Relaxed structures from a DFT study of the 180° domain wall on (10-10) in wurtzite Ga0.917In0.083N

They can include metastable forms and reference structures, such as a clean host or a free molecule. Learned potentials proposed many of the starting structures, and made any amorphous part.

The alloy with the wall at one place (Ga99In9N108), relaxed in r2SCAN+rVV10:
216
Lattice="10.4386 0 -0.0108 0 9.6181 -0.0007 -0.0257 1.6011 25.0799" pbc="T T T"
N 2.967 2.179 0.92
N 8.06 5.541 0.935
N 2.935 5.659 0.925
N 8.105 8.717 0.934
Ga 4.925 2.291 0.974
Ga 10.069 2.299 1.018
Ga 10.041 5.542 0.973
Ga 4.9 5.557 0.977
N 2.884 8.725 0.989
Ga 4.867 8.718 1.003
Ga 10.089 8.729 0.973
N 8.094 2.307 1.132
In 2.258 3.916 1.844
Ga 7.468 7.139 1.848
N 0.304 0.702 1.882
Ga 2.25 0.68 1.862
N 5.522 0.693 1.889
Ga 7.468 0.653 1.874
N 0.15 3.935 1.884
N 5.487 3.929 1.878
Ga 7.457 3.964 1.878
N 0.279 7.127 1.879
N 5.524 7.134 1.891
Ga 2.234 7.155 1.87
N 8.175 0.556 3.664
N 2.859 0.704 3.727
Ga 4.811 0.694 3.72
Ga 10.106 0.68 3.719
Ga 4.836 3.943 3.745
Ga 10.062 3.952 3.739
N 8.129 4.06 3.692
N 2.89 7.127 3.723
Ga 4.848 7.122 3.723
N 8.117 7.137 3.69
Ga 10.069 7.129 3.72
N 2.906 3.93 3.866
N 0.264 2.318 4.641
N 5.35 2.314 4.631
In 7.47 2.287 4.627
Ga 7.463 5.59 4.636
N 5.5 8.717 4.625
Ga 7.468 8.688 4.648
Ga 2.237 2.304 4.674
N 0.292 5.54 4.652
Ga 2.241 5.548 4.673
N 5.5 5.536 4.66
N 0.297 8.71 4.661
Ga 2.249 8.718 4.655
N 8.159 5.649 6.44
N 2.828 2.294 6.533
Ga 4.778 2.31 6.479
Ga 10.134 2.299 6.512
N 2.866 5.546 6.51
Ga 4.816 5.542 6.496
Ga 10.101 5.552 6.487
N 2.902 8.728 6.499
Ga 4.864 8.716 6.466
N 8.114 8.712 6.498
Ga 10.069 8.716 6.486
N 8.224 2.205 6.588
N 5.551 0.717 7.277
N 0.269 0.679 7.432
Ga 2.208 0.683 7.427
Ga 7.496 0.669 7.442
N 0.271 3.936 7.435
Ga 2.24 3.936 7.422
N 5.335 3.917 7.425
N 0.292 7.14 7.435
Ga 2.247 7.138 7.426
N 5.5 7.125 7.426
Ga 7.465 7.149 7.437
In 7.461 3.942 7.477
N 2.744 0.697 9.287
In 4.867 0.708 9.286
N 8.09 0.695 9.318
Ga 10.068 0.694 9.27
N 2.861 3.935 9.266
Ga 4.817 3.949 9.303
Ga 10.111 3.933 9.299
N 2.899 7.12 9.255
Ga 4.862 7.094 9.281
N 8.118 7.104 9.286
Ga 10.074 7.123 9.261
N 8.182 3.942 9.463
N 0.256 2.296 10.194
Ga 2.202 2.34 10.161
Ga 2.248 5.538 10.192
N 5.501 5.52 10.216
N 0.299 5.55 10.193
N 0.244 8.713 10.228
Ga 2.2 8.681 10.181
Ga 7.496 8.69 10.232
Ga 7.503 2.325 10.255
N 5.571 2.445 10.256
Ga 7.461 5.538 10.262
N 5.567 8.594 10.264
N 2.973 2.44 11.933
Ga 10.045 2.298 12.032
N 2.912 5.535 12.034
Ga 10.074 5.542 12.02
N 2.946 8.586 11.968
N 8.1 2.309 12.11
Ga 4.901 2.366 12.069
Ga 4.858 5.525 12.075
N 8.123 5.537 12.104
Ga 4.881 8.668 12.067
N 8.099 8.711 12.09
Ga 10.046 8.717 12.08
N 0.308 3.917 12.793
Ga 2.286 3.941 12.89
Ga 2.251 7.092 12.947
In 2.33 10.339 12.931
N 5.447 10.322 12.934
N 5.506 3.944 12.983
Ga 7.483 3.928 12.978
N 0.266 7.119 12.965
N 5.49 7.101 12.983
Ga 7.469 7.12 12.989
N 0.147 10.33 12.999
Ga 7.467 10.319 12.969
N 2.425 3.897 14.833
In 0.239 3.907 14.908
Ga 5.53 3.92 14.925
N 7.545 3.916 14.94
N 2.304 7.125 14.91
Ga 5.518 7.13 14.925
N 7.495 7.134 14.936
Ga 0.313 7.151 14.927
Ga 5.512 10.314 14.901
N 7.485 10.314 14.917
Ga 0.279 10.301 14.951
N 2.255 10.342 15.033
Ga 2.947 2.323 15.822
N 4.9 2.297 15.787
Ga 8.102 2.281 15.829
Ga 2.95 5.5 15.756
N 4.902 5.532 15.802
Ga 8.12 5.548 15.823
Ga 2.919 8.731 15.816
N 4.873 8.726 15.814
Ga 8.146 8.725 15.797
N 10.087 8.715 15.813
N 10.031 2.186 15.903
N 10.044 5.651 15.87
Ga 5.526 2.296 17.637
N 2.217 5.403 17.561
Ga 5.572 5.516 17.634
N 7.524 8.733 17.648
N 2.219 8.825 17.616
Ga 0.316 2.281 17.708
N 2.267 2.31 17.664
N 7.478 2.312 17.68
Ga 0.287 5.526 17.686
N 7.52 5.508 17.678
Ga 0.282 8.741 17.676
Ga 5.574 8.739 17.652
N 4.832 3.917 18.433
Ga 2.887 3.896 18.556
Ga 8.177 3.904 18.571
N 10.127 3.906 18.582
In 2.92 7.104 18.602
N 5.043 7.123 18.583
Ga 8.146 7.129 18.577
N 10.121 7.131 18.614
Ga 2.914 10.345 18.575
N 4.882 10.321 18.575
Ga 8.138 10.327 18.578
N 10.09 10.321 18.615
N 2.292 3.923 20.44
In 5.524 3.914 20.437
N 7.65 3.913 20.439
N 7.525 7.134 20.421
N 2.264 10.309 20.421
Ga 5.523 10.297 20.429
N 7.486 10.316 20.406
Ga 0.313 3.916 20.455
Ga 0.28 7.135 20.492
Ga 5.568 7.152 20.456
Ga 0.31 10.312 20.458
N 2.21 7.134 20.594
Ga 2.884 2.282 21.349
Ga 8.185 2.27 21.321
Ga 8.191 5.549 21.33
Ga 8.139 8.735 21.344
N 4.814 2.181 21.407
N 10.139 2.304 21.371
Ga 2.883 5.529 21.41
N 10.136 5.512 21.391
N 4.817 5.647 21.408
Ga 2.924 8.745 21.384
N 4.884 8.725 21.363
N 10.087 8.738 21.38
N 7.43 2.168 23.103
N 7.433 5.656 23.107
Ga 5.496 2.246 23.214
Ga 0.331 2.312 23.246
N 2.279 2.297 23.201
Ga 5.502 5.575 23.213
Ga 0.311 8.728 23.233
N 2.259 8.749 23.215
Ga 5.531 8.734 23.219
N 7.477 8.731 23.179
Ga 0.333 5.517 23.268
N 2.286 5.513 23.268
Ga 2.941 3.882 24.079
N 4.963 3.913 24.079
In 8.02 3.911 24.094
N 4.902 7.149 24.114
N 10.106 7.128 24.102
Ga 2.922 7.16 24.081
Ga 8.115 7.159 24.067
Ga 2.897 10.326 24.12
N 4.878 10.302 24.139
Ga 8.132 10.293 24.071
N 10.118 10.329 24.101
N 10.208 3.909 24.157

The alloy with the wall at one place (Ga99In9N108), relaxed in r2SCAN+rVV10:
216
Lattice="10.4386 0 0.0103 0 9.6181 -0.0008 0.0251 1.6009 25.0813" pbc="T T T"
N 7.996 8.726 0.94
N 2.897 2.33 0.988
Ga 4.878 2.327 0.992
N 8.12 2.314 0.991
Ga 10.107 2.34 1.003
Ga 4.919 5.506 1.002
N 8.124 5.519 0.977
Ga 10.108 5.493 0.992
N 2.856 8.711 0.968
Ga 4.875 8.726 0.989
In 10.181 8.726 0.982
N 2.955 5.52 1.103
Ga 7.451 0.715 1.846
Ga 2.298 0.72 1.868
N 5.507 0.725 1.853
N 0.309 3.919 1.886
Ga 2.263 3.925 1.887
N 5.546 3.907 1.886
Ga 7.487 3.916 1.857
Ga 2.303 7.106 1.929
N 5.514 7.117 1.871
Ga 7.464 7.12 1.853
N 0.365 0.845 1.966
N 0.369 6.988 1.957
N 2.973 0.583 3.677
Ga 4.907 0.7 3.702
N 8.101 0.714 3.7
Ga 4.901 3.935 3.734
N 8.103 3.925 3.706
Ga 10.055 3.932 3.739
N 2.965 4.021 3.69
Ga 4.879 7.11 3.717
N 8.142 7.11 3.702
Ga 10.046 0.73 3.76
N 2.926 7.132 3.774
Ga 10.091 7.087 3.766
N 5.59 8.714 4.519
Ga 7.476 2.321 4.629
Ga 7.484 5.521 4.628
N 0.264 8.727 4.634
Ga 2.226 8.706 4.644
Ga 7.521 8.716 4.614
N 0.149 2.332 4.676
In 2.269 2.301 4.68
N 5.497 2.309 4.668
N 0.31 5.499 4.668
Ga 2.275 5.537 4.657
N 5.529 5.53 4.665
N 8.104 2.338 6.472
Ga 10.052 2.334 6.538
N 2.913 5.514 6.505
Ga 4.879 5.496 6.519
N 8.143 5.497 6.456
Ga 10.096 5.501 6.511
N 2.755 8.734 6.514
In 4.88 8.727 6.513
N 8.111 8.725 6.496
Ga 10.091 8.726 6.512
Ga 4.906 2.338 6.557
N 2.963 2.312 6.677
N 0.28 0.724 7.41
Ga 7.502 0.749 7.398
N 0.303 3.918 7.439
N 5.531 3.93 7.447
Ga 7.479 3.928 7.402
N 0.283 7.109 7.407
Ga 2.229 7.101 7.413
Ga 7.509 7.073 7.388
Ga 2.229 0.714 7.475
N 5.572 0.818 7.538
Ga 2.264 3.936 7.459
N 5.57 7.002 7.516
N 8.198 0.848 9.192
N 8.14 3.924 9.242
N 8.201 6.978 9.187
N 2.89 0.706 9.319
Ga 10.117 0.744 9.275
N 2.93 3.941 9.285
Ga 4.877 3.921 9.298
Ga 10.088 3.927 9.298
N 2.897 7.106 9.251
Ga 4.854 7.1 9.329
Ga 10.124 7.081 9.273
Ga 4.852 0.732 9.352
Ga 2.263 2.351 10.145
Ga 7.505 2.353 10.138
Ga 7.487 5.485 10.142
Ga 2.251 8.692 10.145
N 0.285 2.329 10.161
N 5.514 2.334 10.2
N 0.31 5.508 10.183
Ga 2.29 5.519 10.183
N 5.501 5.509 10.201
N 0.234 8.724 10.15
N 5.398 8.719 10.233
In 7.586 8.722 10.159
Ga 0.334 2.343 12.116
Ga 5.635 2.34 12.138
N 7.617 2.334 12.086
N 2.297 2.45 12.067
Ga 0.367 5.516 12.137
N 2.349 5.518 12.132
Ga 5.587 5.515 12.142
N 7.572 5.508 12.085
N 2.275 8.589 12.067
Ga 0.315 8.7 12.121
Ga 5.601 8.709 12.177
N 7.575 8.717 12.278
Ga 2.997 3.946 13.014
N 4.952 3.915 13.033
Ga 8.211 3.931 12.997
N 10.155 3.929 13.041
Ga 2.986 7.089 13.01
N 4.93 7.11 13.028
Ga 8.207 7.065 13.019
N 10.154 7.104 13.049
In 2.976 10.329 12.992
N 5.083 10.349 13.026
N 10.189 10.335 13.04
Ga 8.219 10.372 13.024
N 7.561 3.93 14.838
N 7.498 6.966 14.809
N 7.547 10.471 14.84
Ga 0.387 3.92 14.872
N 2.343 3.918 14.868
Ga 5.607 3.914 14.875
Ga 0.425 7.104 14.872
N 2.378 7.114 14.876
Ga 5.566 7.089 14.873
Ga 0.396 10.346 14.902
Ga 5.613 10.367 14.888
N 2.326 10.34 15.012
Ga 2.992 2.34 15.82
N 4.942 2.33 15.803
N 10.176 2.33 15.815
Ga 8.214 2.383 15.783
Ga 2.988 5.506 15.802
N 4.941 5.492 15.791
Ga 8.206 5.482 15.796
N 10.174 5.519 15.8
Ga 2.999 8.716 15.821
N 4.973 8.738 15.766
In 8.2 8.696 15.774
N 10.321 8.713 15.813
Ga 0.422 2.335 17.64
Ga 5.573 2.343 17.649
N 7.513 2.443 17.586
Ga 0.378 5.509 17.634
N 2.329 5.504 17.641
Ga 5.603 5.503 17.623
Ga 5.539 8.714 17.64
N 2.375 2.338 17.658
N 7.569 5.518 17.651
N 7.458 8.595 17.744
Ga 0.459 8.716 17.655
N 2.4 8.719 17.676
N 4.885 7.093 18.447
Ga 2.998 3.926 18.577
N 4.954 3.933 18.595
Ga 8.205 3.944 18.582
N 10.168 3.917 18.572
Ga 2.962 7.095 18.567
Ga 8.248 7.077 18.596
N 10.209 7.119 18.566
Ga 3.003 10.348 18.573
N 4.976 10.34 18.594
N 10.328 10.333 18.57
In 8.204 10.35 18.618
Ga 0.382 3.911 20.402
N 2.334 3.896 20.4
Ga 5.599 3.892 20.447
N 7.567 3.912 20.436
Ga 0.387 7.109 20.416
N 2.366 7.111 20.441
In 5.598 7.118 20.438
Ga 0.418 10.343 20.427
N 2.364 10.359 20.41
N 7.72 7.103 20.46
Ga 5.57 10.357 20.482
N 7.512 10.335 20.614
Ga 2.995 2.325 21.35
N 10.174 2.326 21.334
Ga 2.97 5.465 21.339
N 10.198 5.502 21.35
N 10.195 8.726 21.311
Ga 2.967 8.765 21.327
N 4.943 2.328 21.38
Ga 8.213 2.333 21.4
N 4.91 5.394 21.447
Ga 8.253 5.489 21.369
Ga 8.248 8.72 21.387
N 4.897 8.833 21.45
N 2.279 5.375 23.14
N 2.271 8.863 23.126
Ga 0.389 2.33 23.171
N 2.34 2.316 23.202
Ga 5.596 2.321 23.23
N 7.541 2.339 23.231
Ga 0.355 5.481 23.199
N 7.593 5.502 23.214
Ga 0.347 8.74 23.153
N 7.575 8.706 23.219
Ga 5.636 5.486 23.252
Ga 5.625 8.742 23.256
N 10.125 10.345 23.954
Ga 2.99 3.886 24.107
N 4.974 3.908 24.133
Ga 8.207 3.908 24.125
N 10.185 3.896 24.122
In 2.919 7.125 24.085
N 5.104 7.111 24.139
Ga 8.206 7.113 24.108
N 10.222 7.121 24.1
N 4.972 10.338 24.126
Ga 8.161 10.336 24.077
Ga 2.987 10.353 24.088

The alloy with the wall at one place (Ga99In9N108), relaxed in r2SCAN+rVV10:
216
Lattice="10.4386 0 0 0 9.6181 0 0.05 1.5989 25.0814" pbc="T T T"
N 7.987 8.727 0.942
N 2.888 2.33 0.984
Ga 4.871 2.328 0.987
N 8.113 2.315 0.994
Ga 10.099 2.341 1
Ga 4.911 5.507 0.997
N 8.116 5.519 0.98
Ga 10.099 5.493 0.99
N 2.847 8.711 0.965
Ga 4.868 8.726 0.986
In 10.172 8.726 0.979
N 2.945 5.52 1.099
N 5.497 0.726 1.848
Ga 7.442 0.715 1.848
Ga 2.288 0.721 1.864
N 0.298 3.919 1.896
Ga 2.252 3.926 1.882
N 5.538 3.908 1.877
Ga 7.478 3.916 1.861
Ga 2.292 7.106 1.924
N 5.505 7.117 1.865
Ga 7.454 7.12 1.855
N 0.355 0.845 1.975
N 0.359 6.989 1.966
N 2.962 0.584 3.673
Ga 4.898 0.701 3.696
N 8.09 0.715 3.704
Ga 4.891 3.935 3.723
N 8.092 3.925 3.714
Ga 10.044 3.931 3.744
N 2.954 4.021 3.684
Ga 4.869 7.11 3.71
N 8.129 7.111 3.706
Ga 10.034 0.73 3.762
N 2.913 7.133 3.769
Ga 10.079 7.089 3.768
N 5.579 8.714 4.507
Ga 7.463 2.32 4.631
Ga 2.254 5.537 4.642
Ga 7.47 5.522 4.628
Ga 2.204 8.707 4.629
Ga 7.507 8.717 4.613
N 0.133 2.329 4.694
In 2.249 2.303 4.666
N 5.486 2.313 4.653
N 0.294 5.501 4.682
N 5.517 5.527 4.652
N 0.246 8.729 4.652
Ga 4.885 2.348 6.542
N 8.104 2.334 6.48
N 2.902 5.513 6.489
Ga 4.856 5.488 6.504
N 8.141 5.502 6.463
Ga 10.083 5.505 6.529
N 2.736 8.735 6.498
In 4.85 8.725 6.497
N 8.106 8.726 6.501
Ga 10.076 8.729 6.537
Ga 10.041 2.328 6.56
N 2.955 2.316 6.666
N 0.252 0.724 7.433
Ga 2.243 0.716 7.439
Ga 7.493 0.747 7.375
N 0.282 3.917 7.425
Ga 2.275 3.939 7.422
N 5.513 3.932 7.406
Ga 7.487 3.928 7.376
N 5.529 6.999 7.443
N 0.253 7.111 7.417
Ga 2.237 7.099 7.374
Ga 7.498 7.078 7.362
N 5.537 0.819 7.455
N 7.545 0.837 9.303
N 7.575 3.921 9.325
N 7.547 6.995 9.289
N 2.39 7.1 9.314
Ga 0.397 0.727 9.389
N 2.381 0.713 9.381
Ga 5.578 0.755 9.383
Ga 0.372 3.923 9.376
N 2.348 3.945 9.354
Ga 5.589 3.924 9.359
Ga 0.407 7.104 9.368
Ga 5.581 7.074 9.371
Ga 2.994 2.351 10.214
Ga 8.225 2.358 10.216
Ga 2.995 5.519 10.246
Ga 8.226 5.483 10.22
Ga 3.008 8.696 10.212
In 8.217 8.722 10.236
N 4.942 2.342 10.272
N 10.17 2.322 10.254
N 4.94 5.5 10.276
N 10.18 5.522 10.267
N 4.986 8.721 10.251
N 10.322 8.719 10.261
N 2.295 2.447 12.023
N 2.335 8.596 12.036
Ga 0.364 2.344 12.102
Ga 5.654 2.341 12.094
N 7.608 2.337 12.069
Ga 0.396 5.518 12.114
N 2.348 5.521 12.096
Ga 5.615 5.511 12.105
N 7.572 5.507 12.06
Ga 0.404 8.699 12.126
Ga 5.629 8.71 12.128
N 7.564 8.717 12.258
Ga 2.997 3.945 13.013
N 4.965 3.914 13.023
Ga 8.215 3.932 13.011
N 10.17 3.931 13.033
Ga 3.005 7.086 13.017
N 4.955 7.109 13.011
Ga 8.217 7.068 13.025
N 10.18 7.109 13.041
In 2.993 10.343 13.013
N 5.106 10.348 13.008
N 10.212 10.332 13.033
Ga 8.225 10.37 13.03
N 7.565 3.93 14.843
N 7.51 6.966 14.809
N 7.559 10.47 14.842
Ga 0.39 3.921 14.871
N 2.349 3.917 14.864
Ga 5.608 3.913 14.863
Ga 0.431 7.102 14.873
N 2.387 7.113 14.875
Ga 5.575 7.091 14.858
Ga 0.399 10.348 14.905
Ga 5.622 10.366 14.872
N 2.331 10.341 15.02
Ga 3 2.342 15.824
N 4.95 2.328 15.796
N 10.182 2.332 15.809
Ga 8.221 2.383 15.787
Ga 2.997 5.506 15.802
N 4.949 5.493 15.785
Ga 8.213 5.483 15.8
N 10.18 5.518 15.794
Ga 3.009 8.715 15.823
N 4.982 8.738 15.759
In 8.21 8.695 15.779
N 10.329 8.712 15.808
Ga 0.425 2.336 17.643
Ga 5.577 2.342 17.644
N 7.516 2.443 17.588
Ga 0.382 5.509 17.637
N 2.333 5.503 17.639
Ga 5.607 5.504 17.617
Ga 5.543 8.714 17.635
N 2.379 2.339 17.659
N 7.572 5.519 17.652
N 7.462 8.595 17.745
Ga 0.464 8.716 17.659
N 2.406 8.719 17.675
N 4.889 7.093 18.443
Ga 3.001 3.927 18.577
N 4.958 3.933 18.591
Ga 8.208 3.944 18.584
N 10.171 3.917 18.565
Ga 2.966 7.095 18.566
Ga 8.251 7.077 18.598
N 10.213 7.119 18.558
Ga 3.007 10.348 18.573
N 4.979 10.34 18.59
N 10.331 10.333 18.563
In 8.207 10.351 18.62
Ga 0.382 3.911 20.405
N 2.335 3.896 20.399
Ga 5.6 3.892 20.445
N 7.568 3.912 20.437
Ga 0.387 7.109 20.419
N 2.366 7.111 20.44
In 5.598 7.118 20.436
Ga 0.419 10.343 20.429
N 2.365 10.359 20.409
N 7.72 7.103 20.461
Ga 5.57 10.357 20.479
N 7.513 10.335 20.616
Ga 2.994 2.325 21.349
N 10.173 2.326 21.326
Ga 2.969 5.465 21.338
N 10.197 5.502 21.343
N 10.194 8.726 21.303
Ga 2.966 8.766 21.326
N 4.942 2.328 21.377
Ga 8.212 2.334 21.402
N 4.91 5.394 21.444
Ga 8.252 5.49 21.371
Ga 8.247 8.72 21.389
N 4.897 8.833 21.448
N 2.275 5.375 23.138
N 2.267 8.863 23.123
Ga 0.385 2.33 23.174
N 2.336 2.316 23.2
Ga 5.592 2.321 23.229
N 7.538 2.34 23.232
Ga 0.351 5.481 23.203
Ga 5.632 5.487 23.25
N 7.59 5.502 23.216
Ga 0.343 8.741 23.157
N 7.572 8.706 23.221
Ga 5.622 8.742 23.254
N 10.121 10.345 23.949
Ga 2.985 3.886 24.103
N 4.969 3.908 24.129
Ga 8.203 3.908 24.128
N 10.181 3.896 24.117
In 2.915 7.126 24.081
N 5.099 7.112 24.135
Ga 8.201 7.113 24.111
N 10.218 7.121 24.096
N 4.967 10.338 24.123
Ga 8.156 10.337 24.079
Ga 2.982 10.353 24.085

The alloy with the wall at one place (Ga99In9N108), relaxed in r2SCAN+rVV10:
216
Lattice="10.4386 0 0 0 9.6181 0 0.05 1.5989 25.0814" pbc="T T T"
N 8.005 8.727 0.947
N 2.907 2.33 0.993
Ga 4.888 2.327 0.993
N 8.13 2.315 0.998
Ga 10.116 2.341 1.002
Ga 4.929 5.507 1.003
N 8.134 5.519 0.984
Ga 10.116 5.493 0.991
N 2.866 8.711 0.973
Ga 4.885 8.726 0.991
In 10.19 8.726 0.98
N 2.964 5.52 1.107
Ga 2.308 0.72 1.873
N 5.517 0.726 1.854
Ga 7.462 0.715 1.853
N 0.318 3.919 1.896
Ga 2.273 3.926 1.891
N 5.557 3.908 1.885
Ga 7.497 3.916 1.865
Ga 2.313 7.107 1.934
N 5.525 7.117 1.872
Ga 7.474 7.12 1.86
N 0.375 0.846 1.975
N 0.379 6.988 1.967
N 2.984 0.583 3.681
Ga 4.919 0.7 3.702
N 8.113 0.715 3.707
Ga 4.912 3.935 3.731
N 8.115 3.925 3.715
Ga 10.067 3.932 3.74
N 2.977 4.022 3.692
Ga 4.89 7.111 3.716
N 8.153 7.111 3.709
Ga 10.058 0.73 3.759
N 2.937 7.133 3.777
Ga 10.102 7.088 3.767
N 5.603 8.714 4.518
Ga 7.49 2.321 4.639
Ga 7.498 5.522 4.638
N 0.275 8.729 4.647
Ga 7.533 8.717 4.622
N 0.161 2.331 4.689
In 2.282 2.302 4.683
N 5.511 2.311 4.663
N 0.321 5.5 4.681
Ga 2.286 5.538 4.66
N 5.542 5.529 4.66
Ga 2.238 8.707 4.65
Ga 4.92 2.341 6.547
N 8.119 2.338 6.483
Ga 10.065 2.332 6.541
N 2.925 5.515 6.505
Ga 4.891 5.494 6.508
N 8.158 5.498 6.466
Ga 10.108 5.502 6.516
N 2.766 8.735 6.519
In 4.893 8.727 6.509
N 8.124 8.726 6.503
Ga 10.101 8.728 6.515
N 2.978 2.311 6.679
N 0.289 0.724 7.436
Ga 7.528 0.749 7.418
N 5.548 3.932 7.441
Ga 7.499 3.928 7.417
N 0.291 7.113 7.427
Ga 2.238 7.1 7.421
Ga 7.53 7.075 7.405
Ga 2.239 0.716 7.483
N 5.592 0.823 7.52
N 0.318 3.916 7.455
Ga 2.282 3.937 7.465
N 5.586 6.996 7.502
N 8.213 0.836 9.22
N 8.206 6.996 9.211
N 2.889 0.711 9.321
Ga 4.852 0.747 9.309
Ga 10.142 0.736 9.298
N 2.935 3.947 9.286
Ga 4.894 3.927 9.281
N 8.153 3.922 9.257
Ga 10.11 3.922 9.3
N 2.893 7.1 9.252
Ga 4.854 7.08 9.293
Ga 10.137 7.096 9.286
N 0.325 2.33 10.231
N 5.545 2.333 10.201
Ga 2.276 2.356 10.183
Ga 7.499 2.351 10.17
N 0.329 5.511 10.224
Ga 2.278 5.518 10.213
N 5.533 5.51 10.225
Ga 7.494 5.489 10.178
N 0.284 8.723 10.23
Ga 2.26 8.692 10.182
N 5.392 8.721 10.178
In 7.509 8.724 10.194
N 8.132 2.329 12.023
Ga 4.923 2.36 12.04
N 2.993 2.465 11.974
N 8.16 5.513 12.016
N 2.949 8.584 11.984
Ga 4.875 8.692 12.045
Ga 10.086 2.319 12.08
N 2.935 5.517 12.055
Ga 4.882 5.51 12.067
Ga 10.109 5.521 12.07
Ga 10.112 8.723 12.125
N 8.173 8.719 12.22
Ga 2.284 3.949 12.946
Ga 7.523 3.931 12.93
N 5.51 7.114 12.932
Ga 7.492 7.069 12.939
N 5.466 10.329 12.919
Ga 7.488 10.371 12.942
N 0.293 3.919 12.961
N 5.545 3.93 12.953
N 0.316 7.107 12.973
Ga 2.3 7.082 12.953
N 0.203 10.347 13.014
In 2.385 10.343 12.952
N 7.508 6.966 14.85
Ga 0.36 3.916 14.915
N 2.342 3.917 14.903
Ga 5.6 3.915 14.899
N 7.585 3.933 14.874
Ga 0.413 7.102 14.925
N 2.393 7.112 14.911
Ga 5.547 7.092 14.889
Ga 5.54 10.363 14.888
N 7.501 10.475 14.862
Ga 0.38 10.35 14.958
N 2.348 10.341 15.062
In 8.197 8.71 15.749
Ga 2.993 2.349 15.829
N 4.93 2.336 15.8
N 10.161 2.328 15.83
Ga 8.206 2.375 15.776
Ga 2.993 5.503 15.799
N 4.936 5.492 15.788
Ga 8.216 5.484 15.799
N 10.171 5.518 15.808
Ga 3.002 8.71 15.83
N 4.959 8.733 15.766
N 10.31 8.713 15.826
N 7.514 2.441 17.589
N 2.334 5.503 17.647
Ga 5.61 5.504 17.625
Ga 5.547 8.714 17.641
Ga 0.425 2.336 17.662
N 2.375 2.34 17.671
Ga 5.578 2.34 17.651
Ga 0.386 5.508 17.654
N 7.572 5.518 17.657
N 7.465 8.596 17.734
Ga 0.46 8.714 17.677
N 2.4 8.717 17.687
N 4.89 7.094 18.445
Ga 3.001 3.927 18.584
N 4.958 3.932 18.594
Ga 8.206 3.942 18.584
N 10.17 3.918 18.575
Ga 2.966 7.094 18.572
Ga 8.249 7.079 18.595
N 10.211 7.117 18.567
Ga 3.004 10.347 18.578
N 4.978 10.339 18.592
In 8.205 10.348 18.618
N 10.329 10.333 18.573
Ga 0.386 3.911 20.414
N 2.339 3.896 20.408
Ga 5.605 3.891 20.449
N 7.572 3.911 20.442
Ga 0.392 7.109 20.427
N 2.371 7.11 20.448
In 5.603 7.118 20.439
Ga 0.423 10.343 20.438
N 2.369 10.359 20.418
N 7.725 7.104 20.462
Ga 5.575 10.357 20.483
N 7.517 10.334 20.618
N 10.179 2.326 21.333
Ga 2.976 5.465 21.346
N 10.203 5.502 21.349
N 10.2 8.726 21.31
Ga 2.973 8.765 21.332
Ga 3 2.325 21.355
N 4.948 2.327 21.381
Ga 8.218 2.333 21.404
N 4.917 5.394 21.449
Ga 8.258 5.49 21.373
Ga 8.252 8.72 21.392
N 4.903 8.832 21.452
N 2.285 5.375 23.147
N 2.277 8.863 23.131
Ga 0.396 2.33 23.179
N 2.347 2.316 23.208
Ga 5.603 2.321 23.233
N 7.548 2.339 23.237
Ga 0.362 5.481 23.207
N 7.601 5.502 23.219
Ga 0.354 8.74 23.161
N 7.583 8.706 23.225
Ga 5.643 5.486 23.254
Ga 5.633 8.742 23.258
N 10.133 10.345 23.953
Ga 2.997 3.886 24.111
N 4.982 3.908 24.134
Ga 8.214 3.908 24.131
N 10.193 3.896 24.12
In 2.927 7.126 24.089
N 5.112 7.111 24.14
Ga 8.213 7.113 24.114
N 10.23 7.121 24.098
N 4.979 10.338 24.128
Ga 8.168 10.336 24.084
Ga 2.995 10.353 24.092
